Relaxed point defects in GaSbO4 (I41md)

Each is one defect in a periodic cell, named by the atoms that it adds and removes. Nearby atoms may have rearranged, and its site needn't be the most stable one. Unless it was free, the lattice is the bulk crystal's, which may come from another functional.

One O vacancy (Ga16O63Sb16, charge +2), loosely relaxed in r2SCAN+rVV10:
95
Lattice="6.4886 -6.4886 6.0857 6.4886 6.4886 6.0857 -6.4886 -6.4886 6.0857" pbc="T T T"
O 1.242 0.009 1.547
O 3.239 -1.295 3.04
O -0.002 -1.973 3.087
Ga 3.255 0.002 4.525
O -1.991 -3.263 4.568
Sb 0 -3.288 4.592
O 1.991 -3.259 4.568
O 4.489 -3.251 4.569
O 1.258 0.107 4.624
O 4.47 3.26 4.56
O -3.233 -5.261 6.088
O 3.23 -5.261 6.088
O 0.002 -4.566 6.062
Sb -3.239 -3.257 6.123
Sb 3.239 -3.258 6.123
O -0.003 -2.057 6.088
O 3.214 -1.25 6.085
Ga -0.001 -0.237 6.061
O 3.26 1.25 6.087
Sb 3.256 3.236 6.132
Ga 6.489 -3.248 7.503
O -1.234 -6.536 7.609
O 1.234 -6.54 7.609
O 5.247 -6.477 7.632
O -1.951 -3.268 7.59
Ga 0 -3.303 7.576
O 1.95 -3.265 7.589
O 4.529 -3.253 7.589
Sb 3.25 0 7.639
O 5.241 0.028 7.595
O 7.736 0.026 7.595
O 1.224 0.077 7.568
O 4.516 3.261 7.61
Ga 6.489 3.289 7.557
Sb -3.246 -6.496 7.651
Sb 3.246 -6.496 7.651
O 6.487 -1.935 9.007
O 3.254 -7.783 9.126
O -3.245 -5.21 9.12
O 3.242 -5.211 9.119
O 0.001 -4.473 9.143
O 6.491 -4.453 9.123
Ga -3.23 -3.259 9.065
Ga 3.23 -3.259 9.065
O -0.001 -1.983 9.113
O 3.236 -1.296 9.106
Sb 6.489 0.055 9.136
O 3.251 1.276 9.116
O 6.49 2.021 9.104
Ga 3.24 3.231 9.093
O -0.002 -8.445 9.198
Sb 0 -6.452 9.186
Sb 6.489 -6.464 9.19
Sb 6.488 -3.075 10.519
O -1.287 -6.464 10.643
O 1.287 -6.467 10.643
Ga 3.233 -6.486 10.611
O 2.018 -3.228 10.646
O 5.22 -0.072 10.628
O 7.757 -0.076 10.628
O 1.287 0.006 10.632
Ga 3.242 -0.007 10.601
Ga 9.735 -0.007 10.602
Sb 0.001 -9.734 10.717
O 2 -9.738 10.654
O 5.231 -6.374 10.71
O 4.544 -3.313 10.676
O 8.433 -3.311 10.677
Sb 0 -3.211 10.691
Ga 0 -6.463 12.12
Ga 6.489 0.008 12.127
O 0.001 -11.032 12.159
O -0.001 -8.434 12.153
O 3.277 -7.738 12.17
O 3.226 -5.238 12.173
O 0.001 -4.492 12.158
Sb 3.233 -3.252 12.218
O 6.486 -2.089 12.166
O -0.001 -1.934 12.164
O 3.268 -1.261 12.176
O 9.712 -1.261 12.176
O 4.584 -3.324 13.649
O 8.393 -3.32 13.649
O 1.959 -9.739 13.675
Sb 3.239 -6.489 13.725
O 5.264 -6.41 13.654
O 1.972 -3.225 13.696
Ga 6.489 -3.091 13.795
O 3.254 -7.785 15.191
O 3.234 -5.213 15.202
O 6.49 -4.46 15.223
Ga 3.25 -3.258 15.179
Sb 6.489 -6.467 15.255
O 5.202 -6.48 16.717
Ga 6.489 -6.484 18.214

One O vacancy (Ga16O63Sb16, charge +1, atomic moments summing to 0.7 μB), loosely relaxed in r2SCAN+rVV10:
95
Lattice="6.4886 -6.4886 6.0857 6.4886 6.4886 6.0857 -6.4886 -6.4886 6.0857" pbc="T T T"
O 1.249 -0.025 1.529
O -0.001 -2 3.078
Ga 3.253 0.004 4.521
O -1.994 -3.264 4.564
Sb 0 -3.319 4.584
O 1.994 -3.263 4.563
O 4.49 -3.244 4.568
O 1.262 0.086 4.601
O 4.501 3.263 4.557
Ga 0 -0.221 6.04
O -3.243 -5.25 6.089
O 3.242 -5.25 6.088
O 0.001 -4.567 6.077
Sb -3.238 -3.251 6.124
Sb 3.238 -3.251 6.123
O -0.001 -2.055 6.067
O 3.207 -1.245 6.081
O 3.273 1.252 6.085
Sb 3.262 3.249 6.116
Sb -3.246 -6.491 7.649
O -1.24 -6.509 7.622
O 1.24 -6.51 7.622
Sb 3.246 -6.491 7.649
O 5.24 -6.512 7.615
O -1.95 -3.26 7.592
Ga 0 -3.286 7.573
O 1.95 -3.259 7.591
O 4.523 -3.231 7.588
Ga 6.489 -3.239 7.557
Sb 3.249 0.006 7.636
O 5.245 -0.021 7.61
O 7.733 -0.022 7.611
O 1.224 0.085 7.553
O 4.518 3.257 7.603
Ga 6.489 3.253 7.559
O -3.247 -7.782 9.123
O 3.248 -7.782 9.123
O -3.25 -5.207 9.117
O 3.248 -5.207 9.117
O 0 -4.468 9.141
O 6.489 -4.512 9.059
Ga -3.237 -3.244 9.073
Ga 3.237 -3.244 9.073
O 0 -1.969 9.107
O 6.488 -2.03 9.15
O 3.209 -1.28 9.101
O 3.243 1.285 9.109
O 6.489 1.973 9.104
Ga 3.235 3.235 9.084
O -0.001 -8.441 9.199
Sb 6.488 -6.485 9.165
Sb 0 -6.447 9.188
Sb 6.489 -0.034 9.168
O -1.288 -6.469 10.647
O 1.287 -6.47 10.647
Ga 3.236 -6.484 10.606
O 1.988 -3.225 10.642
O 1.283 0.02 10.625
Ga 3.242 0 10.6
O 5.203 -0.024 10.637
O 7.774 -0.025 10.637
Ga 9.736 0 10.6
Sb 0 -9.736 10.722
O 1.999 -9.732 10.653
O 5.226 -6.401 10.686
O 4.465 -3.25 10.653
Sb 6.488 -3.292 10.672
O 8.513 -3.25 10.653
Sb 0 -3.209 10.691
Ga 0 -6.473 12.129
Ga 6.489 -0.006 12.128
O 0.001 -11.026 12.17
O -0.001 -8.441 12.168
O 3.283 -7.733 12.167
O 3.215 -5.237 12.17
O 0 -4.509 12.158
Sb 3.226 -3.24 12.202
O 6.488 -1.99 12.181
O -0.001 -1.941 12.168
O 3.254 -1.247 12.177
O 9.724 -1.247 12.177
O 5.265 -6.402 13.639
O 4.573 -3.307 13.641
O 8.404 -3.305 13.642
O 1.965 -9.718 13.674
Sb 3.24 -6.483 13.722
O 1.971 -3.23 13.688
Ga 6.489 -3.056 13.757
O 3.281 -7.769 15.187
Sb 6.489 -6.453 15.241
O 3.245 -5.203 15.194
O 6.489 -4.445 15.207
Ga 3.254 -3.254 15.17
O 5.205 -6.468 16.711
Ga 6.489 -6.483 18.21

One Ga vacancy (Ga15O64Sb16, charge -3), loosely relaxed in r2SCAN+rVV10:
95
Lattice="6.4886 -6.4886 6.0857 6.4886 6.4886 6.0857 -6.4886 -6.4886 6.0857" pbc="T T T"
O 1.294 0 1.579
Sb 0.002 0.001 3.006
O 0.003 -2.015 3.05
O 1.278 0.001 4.541
Ga 3.233 0.001 4.515
O -1.99 -3.236 4.569
Sb 0.002 -3.244 4.595
O 1.994 -3.239 4.569
O 4.472 -3.228 4.559
O 4.471 3.231 4.559
Ga 0.001 0.001 6.044
O -3.176 -5.238 6.093
O 3.184 -5.238 6.093
O 0.001 -4.528 6.073
Sb -3.247 -3.256 6.123
Sb 3.252 -3.256 6.123
O 0.003 -1.963 6.069
O 3.242 -1.248 6.087
O 3.244 1.249 6.087
Ga 6.491 -3.287 7.524
Ga 6.491 3.291 7.523
O -1.25 -6.49 7.613
O 1.253 -6.487 7.613
O -1.952 -3.226 7.589
Ga 0.002 -3.234 7.573
O 1.956 -3.229 7.588
O 4.52 -3.244 7.598
O 1.235 0.002 7.624
O 5.234 -0.004 7.607
O 7.746 0 7.607
O 4.521 3.253 7.597
Sb -3.287 -6.488 7.651
Sb 3.29 -6.489 7.652
O 5.199 -6.492 7.664
Sb 3.219 0 7.652
O 0.003 -8.491 9.146
O -3.195 -7.784 9.128
O 3.197 -7.784 9.128
O -3.195 -5.193 9.128
O 3.201 -5.193 9.127
O 0.001 -4.487 9.146
O 6.489 -4.473 9.135
Ga -3.24 -3.247 9.081
Ga 3.243 -3.247 9.081
O 0.005 -2.016 9.128
O 6.492 -1.998 9.12
O 3.306 -1.301 9.097
O 9.67 -1.301 9.097
O 3.319 1.303 9.095
O 9.669 1.303 9.096
O 6.489 1.999 9.119
Sb 0.002 -6.489 9.168
Sb 6.49 0.001 9.156
Sb 0.001 0.001 9.311
O 2.021 -9.721 10.645
O -1.29 -6.488 10.632
O 1.293 -6.486 10.633
Ga 3.259 -6.488 10.6
O 5.214 -6.489 10.627
O 2.021 -3.262 10.645
O 1.385 0.018 10.572
Ga 3.228 0.001 10.597
O 5.209 -0.002 10.633
O 7.771 0.002 10.633
Ga 9.752 0 10.597
Sb 0.002 -9.765 10.719
O 8.483 -3.25 10.655
Sb 0.002 -3.217 10.719
O 4.498 -3.248 10.655
Sb 6.49 -3.243 10.681
Ga 0.001 -6.489 12.123
Ga 6.49 0 12.129
O -0.002 -10.974 12.157
O 0.004 -8.405 12.154
O 3.248 -7.737 12.173
O 3.25 -5.24 12.173
O 0 -4.573 12.157
O 6.489 -4.525 12.154
Sb 3.24 -3.232 12.208
Sb 9.74 -3.232 12.209
O 0.006 -2.002 12.153
O 6.492 -1.96 12.159
O 3.306 -1.25 12.178
O 9.67 -1.249 12.178
O 1.972 -9.737 13.683
Sb 3.272 -6.488 13.737
O 5.256 -6.489 13.71
O 4.536 -3.258 13.674
Ga 6.49 -3.253 13.658
O 8.444 -3.261 13.674
O 1.972 -3.241 13.683
O 6.486 -4.471 15.209
Ga 3.249 -3.24 15.167
Ga 9.732 -3.24 15.167
O 5.107 -6.485 16.659

One Ga vacancy (Ga15O64Sb16, charge -2, atomic moments summing to 0.8 μB), loosely relaxed in r2SCAN+rVV10:
95
Lattice="6.4886 -6.4886 6.0857 6.4886 6.4886 6.0857 -6.4886 -6.4886 6.0857" pbc="T T T"
O 1.291 0.001 1.57
O 0.003 -2.014 3.046
Sb 0.001 0.001 3.005
O 1.278 0.002 4.538
Ga 3.232 0 4.515
O -1.993 -3.237 4.566
Sb 0.002 -3.243 4.594
O 1.996 -3.239 4.566
O 4.479 -3.236 4.566
O 4.479 3.24 4.567
Ga 0.001 0.001 6.035
O -3.184 -5.239 6.09
O 3.191 -5.239 6.09
O 0.001 -4.526 6.071
Sb -3.239 -3.253 6.123
Sb 3.243 -3.253 6.123
O 0.003 -1.961 6.069
O 3.241 -1.248 6.089
O 3.243 1.249 6.089
Ga 6.491 -3.284 7.535
Ga 6.49 3.287 7.535
O -1.25 -6.49 7.612
O 1.253 -6.487 7.612
O 4.525 -3.251 7.59
O -1.951 -3.223 7.594
Ga 0.002 -3.234 7.566
O 1.955 -3.226 7.593
O 1.237 0.002 7.626
Sb 3.225 0 7.65
O 5.235 -0.001 7.607
O 7.746 0.002 7.608
O 4.525 3.257 7.589
Sb -3.283 -6.488 7.654
Sb 3.287 -6.488 7.654
O 5.201 -6.49 7.655
O 0.003 -8.491 9.138
O -3.195 -7.784 9.128
O 3.196 -7.784 9.129
O -3.193 -5.192 9.129
O 3.199 -5.192 9.129
O 0.001 -4.486 9.137
O 6.489 -4.473 9.131
Ga -3.241 -3.251 9.082
Ga 3.244 -3.25 9.081
O 0.004 -2.007 9.137
O 6.492 -1.997 9.12
O 3.288 -1.298 9.105
O 9.689 -1.298 9.105
O 3.293 1.299 9.104
O 9.693 1.299 9.106
O 6.489 1.998 9.12
Sb 0.002 -6.489 9.166
Sb 6.49 0.001 9.156
Sb 0.002 0 9.272
O -1.286 -6.488 10.635
O 1.29 -6.486 10.635
Ga 3.259 -6.488 10.6
O 5.214 -6.489 10.623
O 1.364 0.008 10.6
Ga 3.249 -0.001 10.605
O 5.211 -0.001 10.632
O 7.769 0.002 10.633
Ga 9.731 -0.001 10.605
Sb 0.003 -9.738 10.706
O 2.014 -9.728 10.652
O 2.013 -3.252 10.652
O 8.485 -3.25 10.651
Sb 0.002 -3.241 10.705
O 4.496 -3.248 10.651
Sb 6.49 -3.243 10.68
O 0 -10.998 12.139
Ga 0.001 -6.488 12.124
O 0.005 -1.973 12.138
Ga 6.49 0.001 12.13
O 0.004 -8.416 12.161
O 3.249 -7.737 12.175
O 3.251 -5.24 12.175
O 0 -4.559 12.163
O 6.489 -4.527 12.154
Sb 3.25 -3.235 12.209
Sb 9.731 -3.235 12.209
O 6.492 -1.961 12.157
O 3.3 -1.25 12.176
O 9.677 -1.25 12.176
O 1.968 -9.743 13.675
Sb 3.267 -6.489 13.736
O 5.255 -6.49 13.712
O 4.537 -3.261 13.679
Ga 6.49 -3.254 13.652
O 8.444 -3.264 13.679
O 1.967 -3.236 13.675
O 6.488 -4.481 15.221
Ga 3.248 -3.237 15.168
Ga 9.732 -3.237 15.168
O 5.127 -6.487 16.685

One Sb vacancy (Ga16O64Sb15, charge -5), loosely relaxed in r2SCAN+rVV10:
95
Lattice="6.4886 -6.4886 6.0857 6.4886 6.4886 6.0857 -6.4886 -6.4886 6.0857" pbc="T T T"
Ga 0.001 0 0.098
O 1.312 0 1.412
O 0 -2.029 3.044
Ga 3.199 -0.001 4.513
O 4.502 -3.256 4.569
O -2.022 -3.228 4.57
Sb 0.002 -3.153 4.55
O 2.025 -3.227 4.57
O 4.502 3.254 4.569
O 1.436 -0.01 4.668
Ga 0.002 -0.001 5.736
O 0.002 -4.502 6.027
O -3.157 -5.226 6.058
O 3.159 -5.225 6.059
Sb -3.235 -3.251 6.125
Sb 3.239 -3.251 6.125
O -0.001 -1.964 6.094
O 6.49 -1.969 6.102
O 3.36 -1.275 6.135
O 3.355 1.273 6.134
O 6.49 1.968 6.102
O 5.179 -6.488 7.497
Ga 0.001 -3.238 7.535
Sb -3.328 -6.489 7.644
O -1.251 -6.489 7.594
O 1.254 -6.49 7.594
Sb 3.331 -6.489 7.645
Ga 6.491 -3.361 7.627
O 4.515 -3.286 7.594
O -1.949 -3.215 7.599
O 1.951 -3.214 7.598
O 1.256 -0.001 7.63
Sb 3.229 -0.001 7.646
O 5.237 0.001 7.615
O 7.743 -0.001 7.614
O 4.515 3.284 7.594
Ga 6.49 3.36 7.628
O 0.001 -8.49 9.124
O -3.125 -7.785 9.102
O 3.131 -7.784 9.103
Sb 0.001 -6.489 9.146
O -3.128 -5.194 9.102
O 3.129 -5.194 9.103
O 0.002 -4.489 9.125
O 6.491 -4.461 9.129
Ga -3.252 -3.271 9.087
Ga 3.254 -3.271 9.086
O 0.001 -2.01 9.141
O 6.489 -1.954 9.131
O 3.264 -1.295 9.121
O 9.716 -1.295 9.121
O 3.264 1.294 9.121
O 9.716 1.294 9.122
O 6.491 1.953 9.132
Sb 0.001 -0.001 9.165
Sb 6.49 0 9.17
O -1.275 -6.488 10.638
O 1.277 -6.49 10.637
Ga 3.293 -6.489 10.599
Sb 6.49 -3.336 10.635
O 1.288 0 10.635
Ga 3.243 0 10.612
O 5.2 0 10.641
O 7.78 -0.001 10.641
Ga 9.737 -0.001 10.612
Sb 0.002 -9.722 10.702
O 1.99 -9.744 10.654
Sb 0.001 -3.256 10.702
O 4.466 -3.262 10.655
O 8.514 -3.262 10.655
O 1.989 -3.235 10.654
O 5.056 -6.487 10.756
O 0.002 -11.006 12.141
Ga 0.001 -6.489 12.134
O 0.002 -1.972 12.142
O 6.49 -1.988 12.112
O 3.331 -1.265 12.144
O 9.648 -1.264 12.145
Ga 6.49 -0.001 12.122
O 3.134 -7.763 12.221
O 3.132 -5.216 12.221
O 6.493 -4.526 12.178
Sb 3.253 -3.239 12.211
Sb 9.727 -3.239 12.21
Ga 6.49 -3.253 13.62
O 1.976 -9.774 13.679
Sb 3.263 -6.489 13.732
O 5.235 -6.489 13.715
O 4.54 -3.277 13.684
O 8.44 -3.275 13.685
O 1.976 -3.204 13.68
O 6.49 -4.479 15.226
Ga 3.237 -3.219 15.172
Ga 9.744 -3.218 15.172
O 5.203 -6.489 16.72

One Sb vacancy (Ga16O64Sb15, charge -4, atomic moments summing to 0.8 μB), loosely relaxed in r2SCAN+rVV10:
95
Lattice="6.4886 -6.4886 6.0857 6.4886 6.4886 6.0857 -6.4886 -6.4886 6.0857" pbc="T T T"
Ga 0.001 -0.001 0.099
O 1.304 0.001 1.436
O 0.001 -2.014 3.062
Sb 0.001 -3.172 4.543
Ga 3.237 0.001 4.512
O 4.499 -3.254 4.567
O -2.021 -3.229 4.57
O 2.024 -3.228 4.57
O 1.394 -0.014 4.636
O 4.499 3.252 4.567
Ga 0.002 0.001 5.857
O 0.002 -4.499 6.028
O -3.156 -5.229 6.061
O 3.158 -5.229 6.061
Sb -3.238 -3.256 6.125
Sb 3.241 -3.256 6.125
O 0.001 -1.95 6.08
O 6.49 -1.969 6.104
O 3.315 -1.263 6.114
O 3.316 1.262 6.114
O 6.491 1.968 6.104
O 5.187 -6.487 7.521
Ga 0.001 -3.236 7.538
Sb -3.336 -6.489 7.648
O -1.256 -6.488 7.596
O 1.258 -6.489 7.596
Sb 3.339 -6.489 7.648
Ga 6.49 -3.373 7.622
O 4.515 -3.273 7.593
O -1.948 -3.211 7.596
O 1.95 -3.211 7.595
O 1.248 0 7.62
Sb 3.234 0 7.648
O 5.236 -0.001 7.606
O 7.745 -0.002 7.606
O 4.515 3.273 7.592
Ga 6.49 3.369 7.622
O 0.001 -8.491 9.126
O -3.138 -7.782 9.117
O 3.142 -7.782 9.117
Sb 0.001 -6.489 9.142
O -3.143 -5.196 9.117
O 3.144 -5.195 9.117
O 0.001 -4.487 9.126
Ga -3.249 -3.266 9.084
Ga 3.251 -3.266 9.085
O 0.001 -2.008 9.138
O 6.49 -1.96 9.118
O 3.257 -1.292 9.117
O 3.257 1.292 9.117
O 6.491 1.957 9.119
O 6.49 -4.48 9.152
Sb 0.001 -0.001 9.182
Sb 6.49 -0.001 9.165
O -1.271 -6.488 10.638
O 1.273 -6.489 10.637
Ga 3.255 -6.488 10.597
Sb 6.49 -3.315 10.631
O 1.291 -0.001 10.641
Ga 3.244 0 10.611
O 5.203 -0.001 10.635
O 7.777 -0.002 10.636
Ga 9.736 0 10.61
Sb 0.002 -9.722 10.705
O 1.992 -9.742 10.653
O 5.099 -6.5 10.719
Sb 0.001 -3.256 10.705
O 4.468 -3.262 10.656
O 8.512 -3.261 10.656
O 1.992 -3.236 10.653
O 0.002 -11.009 12.138
Ga 0.002 -6.489 12.132
O 0.001 -1.969 12.138
O 6.49 -1.99 12.115
O 3.333 -1.261 12.146
O 9.648 -1.261 12.147
Ga 6.49 0 12.122
O 3.177 -7.751 12.199
O 3.173 -5.226 12.2
O 6.491 -4.538 12.164
Sb 3.25 -3.234 12.211
Sb 9.729 -3.234 12.211
Ga 6.49 -3.254 13.624
O 1.976 -9.762 13.678
Sb 3.258 -6.489 13.733
O 5.244 -6.488 13.705
O 4.541 -3.28 13.681
O 8.439 -3.279 13.681
O 1.977 -3.214 13.678
O 3.235 -7.781 15.202
O 3.234 -5.197 15.203
O 6.49 -4.482 15.224
Ga 3.24 -3.223 15.17
Ga 9.74 -3.222 15.17
O 5.201 -6.489 16.726

One interstitial O atom (Ga16O65Sb16, charge -2), loosely relaxed in r2SCAN+rVV10:
97
Lattice="6.4886 -6.4886 6.0857 6.4886 6.4886 6.0857 -6.4886 -6.4886 6.0857" pbc="T T T"
O 1.182 0.713 1.342
O 1.569 -1.307 2.294
Sb 0.162 -0.081 2.996
O -0.426 -2.076 3.138
O 3.217 1.265 3.063
Ga 3.295 -0.018 4.542
O -2.053 -3.342 4.617
Sb -0.051 -3.259 4.627
O 4.451 -3.266 4.56
O 1.967 -3.193 4.563
O 1.332 -0.007 4.601
O 4.487 3.254 4.579
O 6.297 -4.457 5.998
O -3.179 -5.285 6.12
O 3.235 -5.249 6.092
O 0.017 -4.53 6.092
Sb 3.24 -3.251 6.12
O -0.039 -1.961 6.093
O 6.471 -1.925 6.08
O 3.279 -1.253 6.117
O 3.242 1.239 6.111
O 6.49 2.001 6.109
Sb 3.236 3.234 6.139
Sb -3.275 -3.299 6.153
O 1.248 -6.487 7.617
O 5.251 -6.525 7.599
O -1.274 -6.434 7.599
Ga 6.48 -3.306 7.562
O -1.974 -3.247 7.619
Ga -0.016 -3.235 7.577
O 1.951 -3.233 7.591
O 4.515 -3.237 7.605
O 1.252 -0.002 7.61
O 5.253 0.012 7.627
O 7.749 -0.007 7.615
O 4.524 3.218 7.581
Ga 6.531 3.329 7.615
Sb -3.432 -6.586 7.717
Sb 3.257 -6.504 7.655
Sb 3.255 -0.003 7.668
Ga -3.286 -9.642 9.071
O 0.018 -8.466 9.114
O 3.225 -7.797 9.12
O 3.246 -5.209 9.108
O 0.006 -4.459 9.141
Ga -3.257 -3.27 9.094
Ga 3.24 -3.251 9.081
O 0.012 -1.984 9.147
O 6.482 -1.999 9.134
O 3.236 -1.286 9.139
O 3.241 1.284 9.128
Ga 3.256 3.238 9.096
O -2.736 -7.768 9.213
Sb -0.049 -6.463 9.158
O 6.456 -4.489 9.166
Sb 6.5 -0.008 9.181
O 6.508 1.979 9.154
O 1.3 -6.48 10.611
Ga 3.305 -6.518 10.591
O 5.27 -6.46 10.57
O 1.995 -3.271 10.645
O 1.288 0.048 10.629
Ga 3.25 0.01 10.641
O 5.203 -0.009 10.641
Ga 9.733 0.001 10.601
O 1.963 -9.75 10.671
Sb -0.039 -9.671 10.672
O -1.24 -6.36 10.702
Sb 6.478 -3.262 10.685
Sb -0.003 -3.229 10.716
O 4.479 -3.241 10.65
O 8.486 -3.241 10.666
O 7.772 -0.011 10.66
Ga -0.001 -12.899 12.119
Ga 0.049 -6.452 12.132
Ga 6.483 -6.487 12.086
O 3.307 -5.287 12.139
O 3.266 -7.762 12.176
O 6.491 -4.53 12.169
Sb 3.245 -3.285 12.202
O 6.481 -1.966 12.153
O 0.05 -1.918 12.171
O 3.206 -1.284 12.175
O 9.726 -1.253 12.176
Ga 6.451 -0.001 12.155
Ga 6.476 -3.243 13.642
O 1.935 -9.668 13.695
Sb 3.257 -6.49 13.735
O 5.255 -6.493 13.691
O 1.982 -3.527 13.653
O 4.527 -3.265 13.662
O 8.438 -3.249 13.691
O 3.244 -7.783 15.206
Sb 6.493 -6.467 15.249
O 3.272 -5.207 15.213
O 6.47 -4.47 15.212
O 5.204 -6.516 16.715

One interstitial O atom (Ga16O65Sb16, charge -1, atomic moments summing to 0.9 μB), loosely relaxed in r2SCAN+rVV10:
97
Lattice="6.4886 -6.4886 6.0857 6.4886 6.4886 6.0857 -6.4886 -6.4886 6.0857" pbc="T T T"
O 1.209 0.735 1.303
O 1.466 -1.094 2.038
Sb 0.08 -0.034 3.043
O -0.294 -2.065 3.134
O 3.221 1.263 3.061
Ga 3.282 -0.031 4.539
O -2.035 -3.306 4.604
Sb -0.034 -3.27 4.632
O 4.468 -3.262 4.577
O 1.978 -3.211 4.566
O 1.316 -0.039 4.573
O 4.483 3.237 4.579
O 6.328 -4.466 6.022
Ga 0.001 -0.011 6.021
O -3.14 -5.268 6.098
O 3.241 -5.253 6.099
O 0.013 -4.54 6.099
Sb -3.258 -3.279 6.146
Sb 3.235 -3.254 6.131
O -0.028 -1.969 6.094
O 6.482 -1.927 6.079
O 3.264 -1.256 6.113
O 3.238 1.234 6.104
O 6.504 1.986 6.104
Sb 3.233 3.229 6.136
O -1.254 -6.452 7.612
O 1.25 -6.495 7.621
O 5.26 -6.521 7.606
Ga 6.47 -3.259 7.562
O -1.972 -3.249 7.621
Ga -0.013 -3.24 7.58
O 1.95 -3.243 7.601
O 4.514 -3.234 7.609
O 1.252 -0.005 7.613
O 5.251 0.002 7.625
O 7.747 -0.007 7.622
O 4.52 3.218 7.588
Ga 6.492 3.29 7.602
Sb -3.318 -6.535 7.684
Sb 3.254 -6.504 7.659
Sb 3.254 -0.006 7.663
O -0.001 -8.472 9.123
O 3.24 -7.791 9.126
O 3.249 -5.209 9.115
O 0.007 -4.471 9.145
Ga -3.258 -3.266 9.095
Ga 3.239 -3.25 9.09
O 0.005 -1.989 9.147
O 6.486 -2.004 9.139
O 3.238 -1.289 9.133
O 9.729 -1.299 9.124
O 3.245 1.282 9.125
Ga 3.252 3.237 9.096
O -2.893 -7.796 9.184
Sb -0.021 -6.471 9.17
O 6.451 -4.487 9.162
Sb 6.498 -0.01 9.181
O 6.494 1.975 9.153
O 1.298 -6.486 10.627
Ga 3.28 -6.503 10.604
O 5.239 -6.463 10.61
O 1.289 0.033 10.634
Ga 3.254 0.003 10.623
O 5.209 -0.021 10.641
Ga 9.731 -0.009 10.609
O 1.977 -9.751 10.669
Sb -0.022 -9.685 10.681
O -1.251 -6.407 10.684
O 1.993 -3.256 10.659
Sb 6.473 -3.257 10.696
Sb -0.007 -3.234 10.711
O 4.476 -3.249 10.665
O 8.48 -3.245 10.663
O 7.776 -0.012 10.657
Ga 0.034 -6.461 12.139
Ga 6.468 -0.008 12.147
O 3.26 -7.753 12.18
O 3.258 -5.268 12.169
O 6.506 -4.539 12.167
Sb 3.234 -3.267 12.219
O 6.482 -1.968 12.164
O 0.009 -1.933 12.165
O 3.241 -1.267 12.177
O 9.735 -1.255 12.182
Ga 6.486 -3.252 13.647
O 1.94 -9.702 13.687
Sb 3.254 -6.501 13.74
O 5.25 -6.491 13.696
O 1.971 -3.389 13.707
O 4.534 -3.286 13.667
O 8.441 -3.247 13.694
O 3.262 -5.217 15.215
O 6.475 -4.476 15.219
Ga 3.266 -3.235 15.18
Sb 6.495 -6.474 15.251
O 5.199 -6.506 16.711
Ga 6.472 -6.441 18.19

One interstitial Ga atom (Ga17O64Sb16, charge +3), loosely relaxed in r2SCAN+rVV10:
97
Lattice="6.4886 -6.4886 6.0857 6.4886 6.4886 6.0857 -6.4886 -6.4886 6.0857" pbc="T T T"
O 1.284 -0.181 1.677
Ga 1.708 -1.719 3.04
O 3.237 1.322 3.04
O -0.144 -1.974 3.06
O 1.285 -0.194 4.36
O 1.966 -3.109 4.456
O -2.043 -3.258 4.573
O 4.518 -3.255 4.613
Ga 3.361 0.139 4.562
O 4.494 3.235 4.582
Sb -0.108 -3.329 4.659
O -0.017 -1.968 6.049
O 3.229 -1.2 6.046
O -3.308 -5.194 6.05
O 3.18 -5.195 6.058
O 0.058 -4.548 6.114
Sb 3.223 -3.2 6.132
Ga 0.014 -0.015 6.057
O 3.176 1.282 6.091
O 6.509 4.518 6.11
O 5.226 -6.416 7.54
Ga 6.48 -3.18 7.544
Ga 6.377 3.157 7.523
O 1.246 -6.496 7.616
Sb -3.145 -6.35 7.595
O -1.203 -6.425 7.599
Sb 3.209 -6.446 7.629
O -1.965 -3.269 7.571
Ga -0.004 -3.229 7.584
O 1.951 -3.191 7.595
O 4.529 -3.221 7.571
O 1.238 -0.015 7.603
Sb 3.239 0.022 7.648
O 5.24 0.046 7.593
O 7.734 -0.001 7.625
O 4.496 3.23 7.579
O -0.044 -8.483 9.138
O -3.016 -7.74 9.089
O 3.325 -7.725 9.105
O 3.29 -5.165 9.106
O 0.026 -4.479 9.139
O 6.507 -4.41 9.122
Ga 3.264 -3.207 9.078
O -0.03 -1.991 9.131
O 6.452 -1.975 9.132
O 3.275 -1.267 9.109
O 9.723 1.23 9.125
O 3.219 1.31 9.106
O 6.484 2.019 9.129
Sb 0.022 -6.481 9.175
Sb 6.263 -6.306 9.165
Sb 6.472 0.002 9.165
O 2.008 -9.679 10.632
O 1.297 -6.495 10.635
Ga 3.202 -6.437 10.603
O 8.488 -3.191 10.635
O 1.288 -0.015 10.627
Ga 3.241 0.018 10.578
O 7.772 0.002 10.621
Ga 9.734 -0.03 10.614
Sb 0.046 -9.733 10.702
O -1.244 -6.429 10.655
O 5.162 -6.399 10.714
Sb 0.004 -3.229 10.685
O 2.005 -3.19 10.658
O 4.496 -3.23 10.669
Sb 6.491 -3.185 10.705
O 5.2 0.056 10.651
O 0.004 -8.43 12.146
O 3.252 -7.702 12.149
Ga 0.034 -6.484 12.138
O 6.598 -4.544 12.111
Ga 0.022 -0.015 12.099
Ga 6.52 -0.01 12.115
O 0.077 -11.024 12.18
Sb 3.207 -9.683 12.215
O 3.161 -5.188 12.216
O 0.078 -4.529 12.152
Sb 3.234 -3.196 12.202
Sb 9.707 -3.206 12.198
O 6.491 -1.941 12.183
O 3.252 -1.2 12.208
O 9.742 -1.215 12.178
O 4.597 -3.283 13.6
Ga 6.555 -3.251 13.639
O 1.951 -9.693 13.694
Sb 3.24 -6.51 13.717
O 5.237 -6.459 13.682
O 8.455 -3.187 13.69
O 1.993 -3.111 13.834
Ga 3.257 -9.688 15.168
O 3.279 -7.771 15.196
O 6.45 -4.478 15.217
Ga 3.627 -3.483 15.157
Ga 9.723 -3.213 15.158
Sb 6.476 -6.488 15.25
O 5.203 -6.473 16.731
